Relaxed surfaces of CdPbPdPt (Cmcm)

Miller indices refer to the conventional cell with roughly a = 3.8 Å, b = 19.2 Å, c = 4.2 Å. A slab's termination, or an adsorbate's site, needn't be the most stable one. Unless it was free, the lattice is the bulk crystal's, which may come from another functional.

A (010) slab (2 Cd, 2 Pb, 2 Pd and 2 Pt atoms), relaxed in RPBE:
8
Lattice="3.8923 0 0 0 4.2256 0 0 0 22.0683" pbc="T T F"
Pb 0 3.169 7.223
Pt 1.946 1.056 7.895
Pd 1.946 3.169 9.91
Cd 0 1.056 9.956
Cd 0 3.169 12.112
Pd 1.946 1.056 12.158
Pt 1.946 3.169 14.173
Pb 0 1.056 14.845

A (010) slab with H added as an adsorbate (8 Cd, 1 H, 8 Pb, 8 Pd and 8 Pt atoms), relaxed in RPBE with the first 16 atoms held:
33
Lattice="0 8.4512 0 -7.7846 -4.2256 0 0 0 22.0683" pbc="T T F"
Pb -3.892 -1.056 5.973
Pb -3.892 3.169 5.973
Pb 0 3.169 5.973
Pb 0 7.395 5.973
Pt -5.838 -3.169 6.645
Pt -5.838 1.056 6.645
Pt -1.946 1.056 6.645
Pt -1.946 5.282 6.645
Pd -5.838 -1.056 8.66
Pd -1.946 -1.056 8.66
Cd -3.892 1.056 8.706
Cd 0 1.056 8.706
Pd -5.838 3.169 8.66
Pd -1.946 3.169 8.66
Cd -3.892 5.282 8.706
Cd 0 5.282 8.706
Cd -7.751 -1.059 10.845
Cd -3.926 -1.058 10.844
Pd -5.839 -3.157 10.922
Pd -5.839 1.039 10.924
Pd -1.945 1.054 10.891
Cd -3.888 3.169 10.855
Pd -1.946 5.28 10.891
Cd -0.004 7.395 10.855
Pt -2.029 -1.061 12.881
Pt -5.839 3.162 12.927
Pt -1.864 3.164 12.881
Pt -5.839 -1.055 13.053
Pb -0.014 1.004 13.576
Pb -3.875 1.098 13.569
Pb -3.878 5.231 13.574
Pb -0.019 5.324 13.57
H -5.839 -1.082 14.653

A (010) slab with H added as an adsorbate (8 Cd, 1 H, 8 Pb, 8 Pd and 8 Pt atoms), relaxed in RPBE with the first 16 atoms held:
33
Lattice="0 8.4512 0 -7.7846 -4.2256 0 0 0 22.0683" pbc="T T F"
Pb -3.892 -1.056 5.973
Pb -3.892 3.169 5.973
Pb 0 3.169 5.973
Pb 0 7.395 5.973
Pt -5.838 -3.169 6.645
Pt -5.838 1.056 6.645
Pt -1.946 1.056 6.645
Pt -1.946 5.282 6.645
Pd -5.838 -1.056 8.66
Pd -1.946 -1.056 8.66
Cd -3.892 1.056 8.706
Cd 0 1.056 8.706
Pd -5.838 3.169 8.66
Pd -1.946 3.169 8.66
Cd -3.892 5.282 8.706
Cd 0 5.282 8.706
Cd -7.707 -1.053 10.849
Cd -3.89 -1.052 10.775
Cd -0.077 7.398 10.844
Pd -5.838 1.089 10.925
Pd -1.947 1.092 10.923
Cd -3.895 3.171 10.914
Pd -5.838 5.254 10.924
Pd -1.948 5.252 10.923
Pt -5.659 -1.053 12.928
Pt -2.122 -1.053 12.924
Pt -5.982 3.175 12.919
Pt -1.81 3.174 12.92
H -3.892 -1.053 13.269
Pb -0.008 1.057 13.587
Pb -0.004 5.285 13.587
Pb -3.898 1.319 13.827
Pb -3.898 5.03 13.832

A (010) slab with S added as an adsorbate (8 Cd, 8 Pb, 8 Pd, 8 Pt and 1 S atoms), relaxed in RPBE with the first 16 atoms held:
33
Lattice="0 8.4512 0 -7.7846 -4.2256 0 0 0 22.0683" pbc="T T F"
Pb -3.892 -1.056 5.973
Pb -3.892 3.169 5.973
Pb 0 3.169 5.973
Pb 0 7.395 5.973
Pt -5.838 -3.169 6.645
Pt -5.838 1.056 6.645
Pt -1.946 1.056 6.645
Pt -1.946 5.282 6.645
Pd -5.838 -1.056 8.66
Pd -1.946 -1.056 8.66
Cd -3.892 1.056 8.706
Cd 0 1.056 8.706
Pd -5.838 3.169 8.66
Pd -1.946 3.169 8.66
Cd -3.892 5.282 8.706
Cd 0 5.282 8.706
Pd -5.838 -3.169 10.765
Cd -3.868 -1.109 10.866
Pd -2.003 1.056 10.913
Cd -0.024 3.117 10.866
Cd -3.868 3.221 10.866
Pd -1.889 5.282 10.913
Cd -0.024 7.447 10.866
Pd -5.838 1.056 11.002
Pt -5.838 -1.213 12.836
Pt -5.838 3.326 12.836
Pt -1.946 -1.056 12.936
Pt -1.946 3.169 12.936
Pb -7.608 1.056 13.494
Pb -4.068 1.056 13.494
S -5.838 -3.169 14.104
Pb -0.866 1.056 14.453
Pb -3.027 5.282 14.453

A (010) slab with S added as an adsorbate (8 Cd, 8 Pb, 8 Pd, 8 Pt and 1 S atoms), relaxed in RPBE with the first 16 atoms held:
33
Lattice="0 8.4512 0 -7.7846 -4.2256 0 0 0 22.0683" pbc="T T F"
Pb -3.892 -1.056 5.973
Pb -3.892 3.169 5.973
Pb 0 3.169 5.973
Pb 0 7.395 5.973
Pt -5.838 -3.169 6.645
Pt -5.838 1.056 6.645
Pt -1.946 1.056 6.645
Pt -1.946 5.282 6.645
Pd -5.838 -1.056 8.66
Pd -1.946 -1.056 8.66
Cd -3.892 1.056 8.706
Cd 0 1.056 8.706
Pd -5.838 3.169 8.66
Pd -1.946 3.169 8.66
Cd -3.892 5.282 8.706
Cd 0 5.282 8.706
Cd -7.73 -1.04 10.831
Cd -3.947 -1.04 10.831
Pd -5.838 1.068 10.942
Pd -1.916 1.074 10.882
Cd -3.866 3.146 10.878
Pd -5.838 5.258 10.879
Pd -1.976 5.299 10.882
Cd -0.027 7.372 10.878
Pt -5.838 -1.252 12.939
Pt -2.111 -0.991 12.868
Pt -5.838 3.163 12.909
Pt -1.782 3.235 12.868
Pb -0.066 0.973 13.6
Pb -3.827 5.199 13.6
Pb -7.737 1.093 13.812
Pb -3.94 1.093 13.812
S -5.838 -0.435 15.177

A (010) slab with S added as an adsorbate (8 Cd, 8 Pb, 8 Pd, 8 Pt and 1 S atoms), relaxed in RPBE with the first 16 atoms held:
33
Lattice="0 8.4512 0 -7.7846 -4.2256 0 0 0 22.0683" pbc="T T F"
Pb -3.892 -1.056 5.973
Pb -3.892 3.169 5.973
Pb 0 3.169 5.973
Pb 0 7.395 5.973
Pt -5.838 -3.169 6.645
Pt -5.838 1.056 6.645
Pt -1.946 1.056 6.645
Pt -1.946 5.282 6.645
Pd -5.838 -1.056 8.66
Pd -1.946 -1.056 8.66
Cd -3.892 1.056 8.706
Cd 0 1.056 8.706
Pd -5.838 3.169 8.66
Pd -1.946 3.169 8.66
Cd -3.892 5.282 8.706
Cd 0 5.282 8.706
Cd -7.776 -1.056 10.835
Cd -0.031 7.395 10.779
Cd -3.842 -1.056 10.876
Pd -5.83 1.055 10.897
Pd -1.931 1.077 10.902
Cd -3.918 3.169 10.924
Pd -5.83 5.284 10.897
Pd -1.931 5.261 10.902
Pt -5.783 -1.056 12.857
Pt -6.059 3.169 12.869
Pt -1.922 3.169 12.932
Pt -1.877 7.395 12.898
Pb -7.765 -3.106 13.609
Pb -7.765 0.994 13.609
Pb -3.863 1.068 13.838
Pb -3.863 5.271 13.838
S -2.531 -1.056 15.184

A (010) slab (8 Cd, 8 Pb, 8 Pd and 8 Pt atoms), relaxed in RPBE with the first 16 atoms held:
32
Lattice="0 8.4512 0 -7.7846 -4.2256 0 0 0 22.0683" pbc="T T F"
Pb -3.892 -1.056 5.973
Pb -3.892 3.169 5.973
Pb 0 3.169 5.973
Pb 0 7.395 5.973
Pt -5.838 -3.169 6.645
Pt -5.838 1.056 6.645
Pt -1.946 1.056 6.645
Pt -1.946 5.282 6.645
Pd -5.838 -1.056 8.66
Pd -1.946 -1.056 8.66
Cd -3.892 1.056 8.706
Cd 0 1.056 8.706
Pd -5.838 3.169 8.66
Pd -1.946 3.169 8.66
Cd -3.892 5.282 8.706
Cd 0 5.282 8.706
Cd -3.892 -1.056 10.848
Cd -3.892 3.169 10.848
Cd 0 3.169 10.848
Cd 0 7.395 10.848
Pd -5.838 -3.169 10.901
Pd -5.838 1.056 10.899
Pd -1.946 1.056 10.901
Pd -1.947 5.282 10.901
Pt -5.838 -1.055 12.904
Pt -1.946 -1.056 12.905
Pt -5.838 3.167 12.904
Pt -1.946 3.169 12.905
Pb -7.782 -3.169 13.585
Pb -3.892 1.056 13.583
Pb -3.895 5.282 13.585
Pb 0 5.282 13.583
